Relaxed structures from a DFT study of these cases:
- bis(ethylbenzene)molybdenum adsorbed on a full inhibitor layer of butanal (bound by butanal → C4H7O* + ½ H2; 4.0 per nm²) on bare W(110)
- the reaction [C4H7O]* + Mo(PhEt)2 → [C4H7O]Mo(PhEt)* + PhEt (Mo(PhEt)2 = bis(ethylbenzene)molybdenum) at a full inhibitor layer of butanal (bound by butanal → C4H7O* + ½ H2; 4.0 per nm²) on bare W(110)
- the reaction Mo(PhEt)2 → C16H19Mo* + H* (by C-H scission; Mo(PhEt)2 = bis(ethylbenzene)molybdenum) at a full inhibitor layer of butanal (bound by butanal → C4H7O* + ½ H2; 4.0 per nm²) on bare W(110)
- bis(ethylbenzene)molybdenum adsorbed on a full inhibitor layer of butanal (bound by butanal → C4H7O* + ½ H2; 4.0 per nm²), less one molecule per cell, on bare W(110)
- the reaction Mo(PhEt)2 → C16H19Mo* + H* (by C-H scission; Mo(PhEt)2 = bis(ethylbenzene)molybdenum) at a full inhibitor layer of butanal (bound by butanal → C4H7O* + ½ H2; 4.0 per nm²), less one molecule per cell, on bare W(110)
- the reaction [C4H7O]* + Mo(PhEt)2 → [C4H7O]Mo(PhEt)* + PhEt (Mo(PhEt)2 = bis(ethylbenzene)molybdenum) at a full inhibitor layer of butanal (bound by butanal → C4H7O* + ½ H2; 4.0 per nm²), less one molecule per cell, on bare W(110)

They can include metastable forms and reference structures, such as a clean host or a free molecule. Learned potentials proposed many of the starting structures, and made any amorphous part.

A slab (C40H62MoO6W84), relaxed in r2SCAN+rVV10 with the first 42 atoms held:
193
Lattice="12.9382 0 0 -5.9863 11.47 0 0 0 32.5" pbc="T T F"
W 3.862 0.273 6
W 11.586 0.819 6
W 6.373 1.365 6
W 1.159 1.912 6
W 8.883 2.458 6
W 3.669 3.004 6
W -1.545 3.55 6
W 6.179 4.096 6
W 0.965 4.643 6
W 8.69 5.189 6
W 3.476 5.735 6
W -1.738 6.281 6
W 5.986 6.827 6
W 0.772 7.374 6
W 8.497 7.92 6
W 3.283 8.466 6
W -1.931 9.012 6
W 5.793 9.558 6
W 0.579 10.104 6
W -4.635 10.651 6
W 3.09 11.197 6
W 0 0 8.235
W 7.724 0.546 8.235
W 2.51 1.092 8.235
W 10.235 1.639 8.235
W 5.021 2.185 8.235
W -0.193 2.731 8.235
W 7.531 3.277 8.235
W 2.317 3.823 8.235
W 10.042 4.37 8.235
W 4.828 4.916 8.235
W -0.386 5.462 8.235
W 7.338 6.008 8.235
W 2.124 6.554 8.235
W -3.09 7.101 8.235
W 4.635 7.647 8.235
W -0.579 8.193 8.235
W 7.145 8.739 8.235
W 1.931 9.285 8.235
W -3.283 9.832 8.235
W 4.441 10.378 8.235
W -0.772 10.924 8.235
W 6.372 1.356 10.409
W -1.547 3.558 10.449
W 8.69 5.18 10.408
W -1.933 9.004 10.41
W 3.862 0.262 10.488
W 11.584 0.823 10.469
W 1.167 1.898 10.485
W 8.874 2.465 10.473
W 3.655 3.001 10.509
W 6.18 4.086 10.489
W 0.964 4.65 10.469
W 3.485 5.721 10.486
W -1.746 6.289 10.474
W 5.972 6.824 10.509
W 0.77 7.381 10.451
W 8.497 7.91 10.488
W 3.281 8.474 10.471
W 5.8 9.544 10.489
W 0.571 10.111 10.475
W -4.648 10.647 10.509
W 3.09 11.203 10.455
W 10.231 1.639 12.552
W 5 2.151 12.636
W 7.536 3.261 12.566
W 2.278 3.823 12.646
W -0.389 5.456 12.555
W 7.322 5.97 12.636
W -3.084 7.082 12.565
W 4.588 7.643 12.645
W 1.932 9.283 12.559
W -3.311 9.798 12.644
W -0.77 10.904 12.564
W 6.908 11.465 12.645
W -0.203 2.766 12.745
W 7.692 0.542 12.767
W 2.498 1.067 12.833
W 10.016 4.362 12.77
W 4.815 4.893 12.833
W 2.113 6.59 12.755
W -0.606 8.188 12.769
W 7.135 8.718 12.825
W 4.436 10.419 12.777
O 1.162 0.434 14.384
C 9.431 0.463 14.428
C -1.16 4.24 14.444
O 3.506 4.241 14.386
C 1.137 8.075 14.446
O 5.819 8.056 14.363
H 9.966 1.447 14.634
C 4.032 1.863 14.64
C 4.462 3.261 14.626
C 6.347 5.686 14.638
C 6.782 7.084 14.616
C -3.856 10.935 14.617
O 8.071 0.613 14.702
O 10.417 4.369 14.706
H -0.632 5.222 14.657
O -0.221 8.229 14.703
H 1.687 9.044 14.661
C -4.272 9.529 14.656
H 2.935 1.878 14.845
H 5.249 5.71 14.841
C -0.413 3.068 14.934
C 1.854 6.885 14.94
H 7.579 9.524 14.894
C 4.179 10.773 14.969
H 1.131 6.167 15.334
H -1.192 11.418 15.338
H -1.1 2.327 15.353
H 5.154 3.55 15.409
H 7.115 3.784 15.387
H 1.455 4.022 15.44
H 7.465 7.384 15.407
H -3.47 7.653 15.446
H 3.457 10.053 15.366
H -3.168 11.233 15.4
H -2.394 9.012 15.54
C 4.798 1.004 15.647
H 5.853 1.295 15.624
H 8.157 5.147 15.648
H 3.674 7.849 15.577
H 6.173 11.421 15.584
C 7.105 4.848 15.667
C -3.443 8.731 15.667
C 0.741 3.324 15.884
H 1.279 2.381 16.029
C 2.962 7.108 15.952
C 5.24 11.068 16.031
H 3.52 6.173 16.067
H 5.843 9.007 16.325
H 10.873 0.416 16.679
C 5.506 9.857 16.915
H -2.697 5.254 16.996
H 3.17 0.962 17.1
C 4.249 1.144 17.068
H 5.478 4.735 17.115
H -0.212 4.83 17.123
C 6.532 5.03 17.071
C -3.881 9.001 17.107
H 8.615 0.89 17.15
C 0.286 3.863 17.237
H 1.906 8.511 17.236
H 10.277 2.75 17.328
C 2.419 7.548 17.313
H 8.092 8.538 17.329
H -3.992 10.075 17.276
H 6.581 6.081 17.373
H 4.586 9.551 17.421
H 4.421 2.153 17.453
H 4.726 0.436 17.749
H -0.421 3.177 17.707
H 1.698 6.82 17.696
H 6.261 10.073 17.673
H 7.08 4.437 17.803
H -3.153 8.622 17.824
C 8.523 1.628 17.939
H 1.131 4 17.92
C 9.467 2.679 18.047
C -2.807 5.772 17.952
H 9.136 6.222 17.977
H -2.069 6.576 17.984
H 3.221 7.649 18.05
H 12.542 0.717 18.479
H 6.753 0.721 18.799
C 7.457 1.541 18.863
C 9.35 3.665 19.066
H -1.596 4.422 19.108
C 10.322 4.81 19.125
H 1.846 0.095 19.41
H 4.852 10.456 19.382
C -0.162 0.919 19.528
H 0.195 1.951 19.576
C 7.331 2.508 19.891
H -5.366 10.397 19.915
C 8.27 3.568 19.982
C -5.048 11.438 20.004
Mo 9.399 1.601 20.065
H -2.74 5.336 20.075
C 4.657 11.168 20.173
C 11.53 0.792 20.36
H 6.52 2.44 20.607
H 8.175 4.308 20.769
H 2.844 10.17 20.833
C 3.515 11.004 20.999
H 1.187 0.153 21.051
C 11.243 1.728 21.388
H -1.041 2.581 21.527
C 9.237 0.467 22.031
C 10.104 1.571 22.22
H 8.355 0.357 22.65
H 9.891 2.302 22.99

A slab (C40H62MoO6W84), relaxed in r2SCAN+rVV10 with the first 42 atoms held:
193
Lattice="12.9382 0 0 -5.9863 11.47 0 0 0 32.5" pbc="T T F"
W 3.862 0.273 6
W 11.586 0.819 6
W 6.373 1.365 6
W 1.159 1.912 6
W 8.883 2.458 6
W 3.669 3.004 6
W -1.545 3.55 6
W 6.179 4.096 6
W 0.965 4.643 6
W 8.69 5.189 6
W 3.476 5.735 6
W -1.738 6.281 6
W 5.986 6.827 6
W 0.772 7.374 6
W 8.497 7.92 6
W 3.283 8.466 6
W -1.931 9.012 6
W 5.793 9.558 6
W 0.579 10.104 6
W -4.635 10.651 6
W 3.09 11.197 6
W 0 0 8.235
W 7.724 0.546 8.235
W 2.51 1.092 8.235
W 10.235 1.639 8.235
W 5.021 2.185 8.235
W -0.193 2.731 8.235
W 7.531 3.277 8.235
W 2.317 3.823 8.235
W 10.042 4.37 8.235
W 4.828 4.916 8.235
W -0.386 5.462 8.235
W 7.338 6.008 8.235
W 2.124 6.554 8.235
W -3.09 7.101 8.235
W 4.635 7.647 8.235
W -0.579 8.193 8.235
W 7.145 8.739 8.235
W 1.931 9.285 8.235
W -3.283 9.832 8.235
W 4.441 10.378 8.235
W -0.772 10.924 8.235
W 6.372 1.356 10.409
W -1.547 3.558 10.449
W 8.69 5.18 10.408
W -1.933 9.004 10.41
W 3.862 0.262 10.488
W 11.584 0.823 10.469
W 1.167 1.898 10.485
W 8.874 2.465 10.473
W 3.655 3.001 10.509
W 6.181 4.086 10.489
W 0.964 4.65 10.469
W 3.485 5.721 10.486
W -1.746 6.289 10.474
W 5.972 6.824 10.509
W 0.77 7.381 10.451
W 8.497 7.91 10.489
W 3.28 8.474 10.471
W 5.8 9.545 10.489
W 0.571 10.111 10.475
W -4.648 10.648 10.509
W 3.089 11.203 10.455
W 10.231 1.639 12.552
W 4.999 2.151 12.636
W 7.536 3.261 12.566
W 2.278 3.823 12.646
W -0.389 5.456 12.555
W 7.322 5.97 12.636
W -3.084 7.082 12.565
W 4.588 7.643 12.645
W 1.932 9.283 12.558
W -3.312 9.798 12.644
W -0.77 10.904 12.564
W 6.907 11.465 12.645
W -0.203 2.766 12.745
W 7.692 0.542 12.767
W 2.498 1.067 12.833
W 10.016 4.362 12.77
W 4.815 4.894 12.833
W 2.113 6.59 12.755
W -0.607 8.188 12.769
W 7.135 8.719 12.825
W 4.435 10.419 12.777
O 1.162 0.436 14.384
C 9.431 0.463 14.429
C -1.161 4.24 14.444
O 3.506 4.241 14.386
C 1.137 8.075 14.446
O 5.82 8.057 14.364
H 9.967 1.446 14.635
C 4.032 1.863 14.641
C 4.462 3.262 14.626
C 6.348 5.687 14.637
C 6.782 7.084 14.617
C -3.856 10.936 14.617
O 8.071 0.611 14.702
O 10.416 4.368 14.706
H -0.633 5.222 14.657
O -0.221 8.23 14.703
H 1.686 9.045 14.661
C -4.273 9.53 14.656
H 2.936 1.878 14.847
H 5.25 5.709 14.842
C -0.413 3.068 14.935
C 1.855 6.886 14.94
H 7.578 9.525 14.894
C 4.179 10.772 14.968
H 1.133 6.167 15.336
H -1.191 11.418 15.337
H -1.099 2.327 15.353
H 5.155 3.55 15.408
H 7.117 3.783 15.382
H 1.453 4.024 15.44
H 7.466 7.384 15.407
H -3.471 7.655 15.447
H 3.456 10.053 15.365
H -3.168 11.234 15.4
H -2.395 9.014 15.543
C 4.801 1.005 15.645
H 5.856 1.296 15.619
H 8.159 5.146 15.646
H 3.675 7.851 15.574
H 6.179 11.405 15.583
C 7.106 4.847 15.664
C -3.445 8.732 15.668
C 0.741 3.326 15.885
H 1.28 2.383 16.03
C 2.963 7.11 15.951
C 5.241 11.064 16.031
H 3.522 6.175 16.065
H 5.819 8.996 16.337
H 10.883 0.419 16.673
C 5.493 9.855 16.922
H -2.696 5.252 16.993
H 8.631 0.882 17.15
H 3.179 0.959 17.106
C 4.256 1.146 17.069
H 5.48 4.732 17.113
H -0.216 4.83 17.124
C 6.534 5.024 17.07
C -3.886 9.002 17.108
C 0.286 3.865 17.238
H 1.908 8.514 17.235
H 10.277 2.756 17.324
C 2.422 7.551 17.311
H 8.086 8.541 17.327
H -3.997 10.077 17.276
H 6.586 6.073 17.376
H 4.57 9.564 17.431
H 4.425 2.156 17.451
H 4.74 0.442 17.749
H -0.42 3.177 17.71
H 1.702 6.824 17.696
H 6.253 10.066 17.677
H 7.081 4.427 17.798
H -3.159 8.624 17.827
C 8.533 1.62 17.937
H 1.131 4.004 17.92
C -2.809 5.773 17.947
C 9.468 2.68 18.043
H 9.135 6.225 17.965
H -2.069 6.575 17.98
H 3.225 7.653 18.047
H 12.552 0.706 18.475
H 6.775 0.696 18.802
C 7.47 1.524 18.863
C 9.344 3.665 19.061
H -1.605 4.425 19.114
C 10.313 4.814 19.122
H 1.857 0.088 19.409
H 4.858 10.456 19.393
C -0.15 0.915 19.523
H 0.21 1.946 19.564
C 7.335 2.492 19.89
H -5.356 10.393 19.918
C 8.264 3.561 19.977
C -5.037 11.434 20.003
Mo 9.409 1.606 20.065
H -2.756 5.341 20.071
C 4.667 11.173 20.18
C 11.543 0.796 20.357
H 6.527 2.415 20.608
H 8.164 4.301 20.764
H 2.856 10.182 20.854
H 1.197 0.153 21.05
C 3.527 11.017 21.011
C 11.26 1.741 21.378
H -1.021 2.593 21.509
C 9.253 0.488 22.037
C 10.123 1.592 22.215
H 8.376 0.382 22.662
H 9.915 2.327 22.982

A slab (C40H62MoO6W84), relaxed in r2SCAN+rVV10 with the first 42 atoms held:
193
Lattice="12.9382 0 0 -5.9863 11.47 0 0 0 32.5" pbc="T T F"
W 3.862 0.273 6
W 11.586 0.819 6
W 6.373 1.365 6
W 1.159 1.912 6
W 8.883 2.458 6
W 3.669 3.004 6
W -1.545 3.55 6
W 6.179 4.096 6
W 0.965 4.643 6
W 8.69 5.189 6
W 3.476 5.735 6
W -1.738 6.281 6
W 5.986 6.827 6
W 0.772 7.374 6
W 8.497 7.92 6
W 3.283 8.466 6
W -1.931 9.012 6
W 5.793 9.558 6
W 0.579 10.104 6
W -4.635 10.651 6
W 3.09 11.197 6
W 0 0 8.235
W 7.724 0.546 8.235
W 2.51 1.092 8.235
W 10.235 1.639 8.235
W 5.021 2.185 8.235
W -0.193 2.731 8.235
W 7.531 3.277 8.235
W 2.317 3.823 8.235
W 10.042 4.37 8.235
W 4.828 4.916 8.235
W -0.386 5.462 8.235
W 7.338 6.008 8.235
W 2.124 6.554 8.235
W -3.09 7.101 8.235
W 4.635 7.647 8.235
W -0.579 8.193 8.235
W 7.145 8.739 8.235
W 1.931 9.285 8.235
W -3.283 9.832 8.235
W 4.441 10.378 8.235
W -0.772 10.924 8.235
W 6.374 1.389 10.427
W 8.685 5.166 10.444
W -1.93 9.003 10.406
W 5.828 9.532 10.45
W 3.865 0.265 10.48
W 11.577 0.834 10.469
W 1.163 1.898 10.479
W 8.884 2.472 10.488
W 3.657 3.005 10.505
W -1.549 3.558 10.458
W 6.174 4.1 10.492
W 0.965 4.657 10.464
W 3.482 5.731 10.477
W -1.739 6.29 10.473
W 5.982 6.819 10.499
W 0.775 7.396 10.456
W 8.504 7.894 10.481
W 3.275 8.479 10.487
W 0.575 10.104 10.491
W -4.642 10.649 10.493
W 3.071 11.208 10.462
W -0.383 5.474 12.549
W -3.068 7.091 12.539
W 12.928 0.007 12.635
W 10.248 1.584 12.592
W 4.955 2.157 12.638
W 2.252 3.822 12.611
W 4.609 7.632 12.608
W 1.935 9.318 12.648
W -3.308 9.808 12.625
W -0.815 10.91 12.561
W 7.616 0.606 12.677
W -0.221 2.777 12.749
W 7.597 3.22 12.689
W 7.266 5.964 12.723
W 4.561 10.401 12.652
W 2.477 1.085 12.822
W 10.053 4.34 12.795
W 4.787 4.905 12.821
W 2.122 6.643 12.764
W -0.582 8.212 12.789
W 7.173 8.689 12.802
H 8.323 4.661 13.709
O 2.228 10.812 14.24
O 3.442 4.286 14.344
O 5.793 8.211 14.336
C 3.541 11.363 14.347
O 1.173 0.398 14.386
C -1.121 4.268 14.479
C 1.094 7.984 14.538
C 3.921 1.897 14.637
C 4.374 3.294 14.613
C 6.714 7.215 14.6
C -4.278 9.487 14.631
C -3.847 10.887 14.602
H 2.804 1.966 14.733
C 7.5 2.17 14.736
O 10.472 4.408 14.732
H -0.583 5.247 14.658
C 6.193 5.852 14.719
O -0.294 8.098 14.724
H 9.542 0.9 14.779
H 7.147 1.128 14.832
H 5.085 5.94 14.808
H 6.568 2.691 14.949
C 1.791 6.751 14.949
H 1.595 8.894 14.902
H 7.582 9.492 14.885
C 4.519 10.456 14.9
C -0.408 3.084 14.963
H 4.077 9.493 15.144
H 1.532 3.925 15.319
H 1.07 6.012 15.297
H -3.484 7.564 15.279
H -1.112 2.373 15.403
H 5.024 3.587 15.435
H 7.396 7.497 15.397
H -3.156 11.168 15.381
H 4.622 0.018 15.516
H -2.397 8.907 15.477
H 3.67 7.579 15.627
C -3.447 8.624 15.583
H 6.507 11.017 15.617
C 4.503 1.074 15.791
H 9.456 2.116 15.832
C 0.805 3.306 15.845
H 5.513 1.419 15.993
H 1.284 2.338 16.007
C 8.417 2.424 15.964
H 6.684 4.156 15.98
C 6.777 5.233 15.982
H 7.854 5.438 15.987
C 2.879 6.917 15.995
C 5.481 10.939 15.973
H 3.345 5.94 16.149
H 8.5 3.489 16.154
H 11.196 0.492 16.27
H 2.856 11.3 16.78
H 5.655 9 16.903
H 2.659 0.912 16.968
C -3.867 8.763 17.046
C 3.7 1.224 17.084
H -0.012 4.911 17.058
C 7.845 1.718 17.173
C 0.519 3.965 17.19
C 6.13 5.793 17.25
H 6.054 6.882 17.211
H 1.891 8.437 17.182
H 8.043 8.431 17.209
C 5.451 10.032 17.2
C 2.346 7.452 17.323
C 8.152 0.352 17.431
H 3.688 2.27 17.403
H 5.118 5.403 17.382
H -3.807 9.807 17.367
H 10.568 4.176 17.501
H 1.452 4.182 17.72
H 1.578 6.793 17.735
H -3.216 8.175 17.697
H 4.477 10.048 17.694
H -0.088 3.333 17.84
H 4.147 0.633 17.885
H 6.688 3.408 17.895
H 6.21 10.328 17.929
C 6.926 2.365 18.046
H 6.709 5.538 18.142
H 3.146 7.552 18.064
H 11.397 2.009 18.235
H 9.188 4.9 18.303
H -1.713 6.394 18.373
C 10.188 4.487 18.477
C 1.593 11.134 18.529
H 1.862 10.102 18.716
C 10.802 2.094 19.136
C -1.855 5.573 19.079
C 6.354 1.686 19.153
Mo 8.611 1.554 19.312
H -0.871 5.173 19.331
C 6.682 0.33 19.398
C 10.077 3.292 19.383
H 11.239 0.07 19.788
H 5.675 2.211 19.813
C 10.699 0.982 20.011
H -2.295 5.979 19.992
H 0.273 11.281 20.249
C 9.246 3.348 20.538
H 8.665 4.244 20.726
C 9.872 1.058 21.157
C 9.146 2.243 21.421
H 9.776 0.204 21.816
H 8.491 2.299 22.282

A slab (C40H62MoO6W84), relaxed in r2SCAN+rVV10 with the first 42 atoms held:
193
Lattice="12.9382 0 0 -5.9863 11.47 0 0 0 32.5" pbc="T T F"
W 3.862 0.273 6
W 11.586 0.819 6
W 6.373 1.365 6
W 1.159 1.912 6
W 8.883 2.458 6
W 3.669 3.004 6
W -1.545 3.55 6
W 6.179 4.096 6
W 0.965 4.643 6
W 8.69 5.189 6
W 3.476 5.735 6
W -1.738 6.281 6
W 5.986 6.827 6
W 0.772 7.374 6
W 8.497 7.92 6
W 3.283 8.466 6
W -1.931 9.012 6
W 5.793 9.558 6
W 0.579 10.104 6
W -4.635 10.651 6
W 3.09 11.197 6
W 0 0 8.235
W 7.724 0.546 8.235
W 2.51 1.092 8.235
W 10.235 1.639 8.235
W 5.021 2.185 8.235
W -0.193 2.731 8.235
W 7.531 3.277 8.235
W 2.317 3.823 8.235
W 10.042 4.37 8.235
W 4.828 4.916 8.235
W -0.386 5.462 8.235
W 7.338 6.008 8.235
W 2.124 6.554 8.235
W -3.09 7.101 8.235
W 4.635 7.647 8.235
W -0.579 8.193 8.235
W 7.145 8.739 8.235
W 1.931 9.285 8.235
W -3.283 9.832 8.235
W 4.441 10.378 8.235
W -0.772 10.924 8.235
W 6.374 1.389 10.426
W 8.686 5.167 10.443
W -1.93 9.003 10.406
W 5.828 9.532 10.45
W 3.865 0.265 10.479
W 11.578 0.834 10.469
W 1.163 1.898 10.48
W 8.885 2.472 10.487
W 3.656 3.005 10.506
W -1.548 3.558 10.458
W 6.174 4.101 10.492
W 0.964 4.657 10.465
W 3.481 5.73 10.478
W -1.739 6.289 10.473
W 5.981 6.819 10.499
W 0.775 7.395 10.456
W 8.504 7.894 10.481
W 3.275 8.479 10.487
W 0.575 10.104 10.49
W -4.642 10.649 10.493
W 3.071 11.208 10.461
W -3.069 7.09 12.54
W 12.929 0.006 12.637
W 10.25 1.583 12.591
W 4.955 2.157 12.637
W 2.252 3.821 12.614
W -0.383 5.474 12.551
W 4.609 7.632 12.609
W 1.934 9.318 12.647
W -3.308 9.809 12.624
W -0.815 10.91 12.56
W 7.617 0.606 12.676
W 7.597 3.222 12.684
W 7.266 5.963 12.723
W 4.561 10.401 12.651
W 2.478 1.084 12.824
W -0.219 2.777 12.751
W 10.055 4.339 12.795
W 4.785 4.904 12.824
W 2.12 6.644 12.766
W -0.583 8.213 12.786
W 7.173 8.689 12.801
H 8.322 4.661 13.709
O 2.227 10.812 14.24
O 3.438 4.281 14.346
O 5.795 8.211 14.335
C 3.542 11.358 14.349
O 1.175 0.393 14.39
C -1.121 4.265 14.483
C 1.089 7.989 14.539
C 3.928 1.894 14.638
C 4.374 3.293 14.614
C 6.713 7.211 14.599
C -4.273 9.482 14.631
C -3.844 10.883 14.607
H 2.812 1.957 14.738
C 7.5 2.174 14.724
O 10.472 4.403 14.733
H -0.584 5.243 14.663
C 6.188 5.85 14.716
O -0.298 8.106 14.722
H 9.545 0.892 14.786
H 7.153 1.13 14.827
H 5.078 5.944 14.796
H 6.567 2.691 14.941
H 1.591 8.898 14.905
H 7.589 9.482 14.889
C 4.517 10.444 14.897
C -0.402 3.083 14.965
C 1.781 6.754 14.951
H 4.071 9.483 15.141
H -3.472 7.553 15.244
H 1.055 6.022 15.305
H -1.102 2.364 15.402
H 5.024 3.588 15.435
H 1.492 4.001 15.351
H 7.395 7.491 15.397
H -3.152 11.165 15.385
H 4.629 0.017 15.521
H -2.385 8.894 15.455
H 3.655 7.589 15.63
C -3.434 8.608 15.565
H 6.515 10.967 15.612
C 4.518 1.075 15.792
H 9.467 2.143 15.793
C 0.807 3.315 15.849
C 8.427 2.44 15.938
H 5.533 1.416 15.981
H 1.34 2.368 15.951
H 6.672 4.155 15.986
C 6.755 5.234 15.988
H 7.831 5.448 16.011
C 2.871 6.917 15.995
C 5.486 10.92 15.966
H 8.506 3.507 16.122
H 3.345 5.942 16.136
H 11.226 0.484 16.242
H 2.875 11.318 16.754
H 5.621 8.993 16.926
H 2.692 0.912 16.998
C -3.833 8.717 17.036
C 3.733 1.234 17.094
C 7.884 1.742 17.163
C 0.5 3.861 17.242
H -0.137 4.75 17.19
C 6.082 5.792 17.243
H 5.993 6.879 17.196
H 1.869 8.412 17.206
H 8.079 8.382 17.209
C 5.435 10.032 17.207
C 2.339 7.432 17.331
C 8.199 0.38 17.425
H 3.718 2.284 17.401
H 5.072 5.39 17.36
H -3.765 9.753 17.379
H 1.583 6.757 17.739
H -3.169 8.113 17.66
H 4.46 10.074 17.699
H 1.424 4.145 17.754
H 4.198 0.657 17.896
H -0.004 3.121 17.863
H 6.752 3.44 17.911
H 6.196 10.322 17.938
H 10.764 3.474 17.991
C 7.001 2.4 18.068
H 6.648 5.549 18.145
H 3.142 7.533 18.069
H 11.64 1.169 18.401
H 9.076 5.174 18.564
C 1.708 11.184 18.57
H 1.993 10.157 18.763
C 10.53 2.963 18.918
C 11.019 1.651 19.146
C 6.478 1.735 19.206
Mo 8.752 1.624 19.251
C 6.833 0.391 19.468
C 9.233 5.017 19.636
H -1.727 5.909 19.641
H 5.824 2.268 19.886
C 9.688 3.603 19.866
H -3.027 7.051 20.003
H 8.269 5.173 20.128
C -2.681 6.027 20.157
C 10.656 0.955 20.325
H 0.467 11.356 20.347
H 5.016 11.41 20.484
C 9.336 2.896 21.047
H -2.503 5.885 21.225
C 9.809 1.577 21.274
H 8.671 3.363 21.766
H 9.505 1.04 22.164

A slab (C24H42O6W84), relaxed in r2SCAN+rVV10 with the first 42 atoms held:
156
Lattice="12.9382 0 0 -5.9863 11.47 0 0 0 25" pbc="T T F"
W 3.862 0.273 6
W 11.586 0.819 6
W 6.373 1.365 6
W 1.159 1.912 6
W 8.883 2.458 6
W 3.669 3.004 6
W -1.545 3.55 6
W 6.179 4.096 6
W 0.965 4.643 6
W 8.69 5.189 6
W 3.476 5.735 6
W -1.738 6.281 6
W 5.986 6.827 6
W 0.772 7.374 6
W 8.497 7.92 6
W 3.283 8.466 6
W -1.931 9.012 6
W 5.793 9.558 6
W 0.579 10.104 6
W -4.635 10.651 6
W 3.09 11.197 6
W 0 0 8.235
W 7.724 0.546 8.235
W 2.51 1.092 8.235
W 10.235 1.639 8.235
W 5.021 2.185 8.235
W -0.193 2.731 8.235
W 7.531 3.277 8.235
W 2.317 3.823 8.235
W 10.042 4.37 8.235
W 4.828 4.916 8.235
W -0.386 5.462 8.235
W 7.338 6.008 8.235
W 2.124 6.554 8.235
W -3.09 7.101 8.235
W 4.635 7.647 8.235
W -0.579 8.193 8.235
W 7.145 8.739 8.235
W 1.931 9.285 8.235
W -3.283 9.832 8.235
W 4.441 10.378 8.235
W -0.772 10.924 8.235
W 6.371 1.358 10.41
W 8.688 5.18 10.409
W 0.771 7.381 10.448
W -1.932 9.005 10.408
W 3.088 11.204 10.449
W 3.862 0.263 10.488
W 11.585 0.827 10.471
W 1.166 1.898 10.491
W 8.875 2.465 10.474
W 3.654 3.001 10.51
W -1.544 3.556 10.453
W 6.179 4.086 10.488
W 0.965 4.646 10.47
W 3.485 5.721 10.487
W -1.748 6.289 10.472
W 5.971 6.824 10.51
W 8.497 7.91 10.487
W 3.281 8.472 10.469
W 5.803 9.544 10.487
W 0.571 10.112 10.473
W -4.65 10.648 10.51
W -0.391 5.467 12.549
W 10.24 1.638 12.557
W 4.995 2.153 12.636
W 7.534 3.259 12.565
W 7.313 5.975 12.635
W -3.086 7.086 12.563
W 1.931 9.281 12.553
W -3.304 9.796 12.634
W -0.768 10.907 12.566
W 12.894 -0.001 12.652
W 2.277 3.821 12.655
W 4.592 7.644 12.651
W 7.701 0.541 12.762
W 2.499 1.071 12.829
W -0.197 2.773 12.778
W 10.01 4.365 12.762
W 4.814 4.891 12.835
W 2.115 6.59 12.753
W -0.604 8.189 12.765
W 7.132 8.714 12.835
W 4.431 10.413 12.752
O 1.188 0.408 14.376
C 9.447 0.429 14.442
O 3.504 4.232 14.394
C -1.197 4.289 14.42
C 1.145 8.074 14.442
O 5.815 8.062 14.387
C 4.464 3.257 14.633
H -0.664 5.278 14.612
C 6.352 5.685 14.644
C 6.775 7.087 14.628
C -4.266 9.505 14.644
C -3.839 10.904 14.625
O 8.088 0.582 14.694
H 9.993 1.401 14.657
C 4.04 1.856 14.652
O 10.385 4.438 14.693
O -0.215 8.222 14.696
H 1.684 9.05 14.654
H 2.955 1.85 14.903
H 5.261 5.688 14.874
C 1.878 6.897 14.937
H 7.58 9.511 14.872
C 4.182 10.714 14.936
C -0.443 3.146 14.966
H 7.152 3.773 15.316
H 1.175 6.16 15.333
H -3.476 7.591 15.321
H 3.464 9.993 15.334
H -1.124 11.404 15.266
H -1.149 2.413 15.367
H 5.16 3.551 15.412
H 7.467 7.38 15.41
H -3.148 11.201 15.408
H 5.929 1.288 15.487
H 3.709 7.868 15.536
H 11.989 0.215 15.565
C 4.883 0.988 15.59
H 1.548 3.806 15.575
C 7.161 4.831 15.622
H 8.211 5.128 15.554
C -3.461 8.65 15.624
H -2.41 8.942 15.553
C 2.993 7.145 15.936
C 5.293 10.944 15.944
C 0.607 3.487 16.028
H 3.544 6.209 16.075
H 5.852 10.009 16.06
H 1.178 1.438 16.464
H 0.249 4.346 16.614
C 0.857 2.336 16.994
C 4.469 1.089 17.057
C 6.68 4.969 17.067
C -3.94 8.795 17.068
H 3.444 0.749 17.217
H 10.213 0.872 17.222
H 5.633 4.671 17.175
H 7.952 8.496 17.18
H 1.926 8.579 17.173
C 2.466 7.634 17.285
C 4.752 11.387 17.303
H 4.524 2.125 17.402
H 6.757 6.007 17.4
H -3.866 9.836 17.394
H -0.059 2.085 17.535
H 5.129 0.489 17.687
H 1.62 2.599 17.729
H 7.28 4.354 17.74
H 1.773 6.91 17.72
H -3.338 8.186 17.744
H 4.044 10.653 17.697
H 11.543 0.036 18.033
H 3.28 7.794 17.996
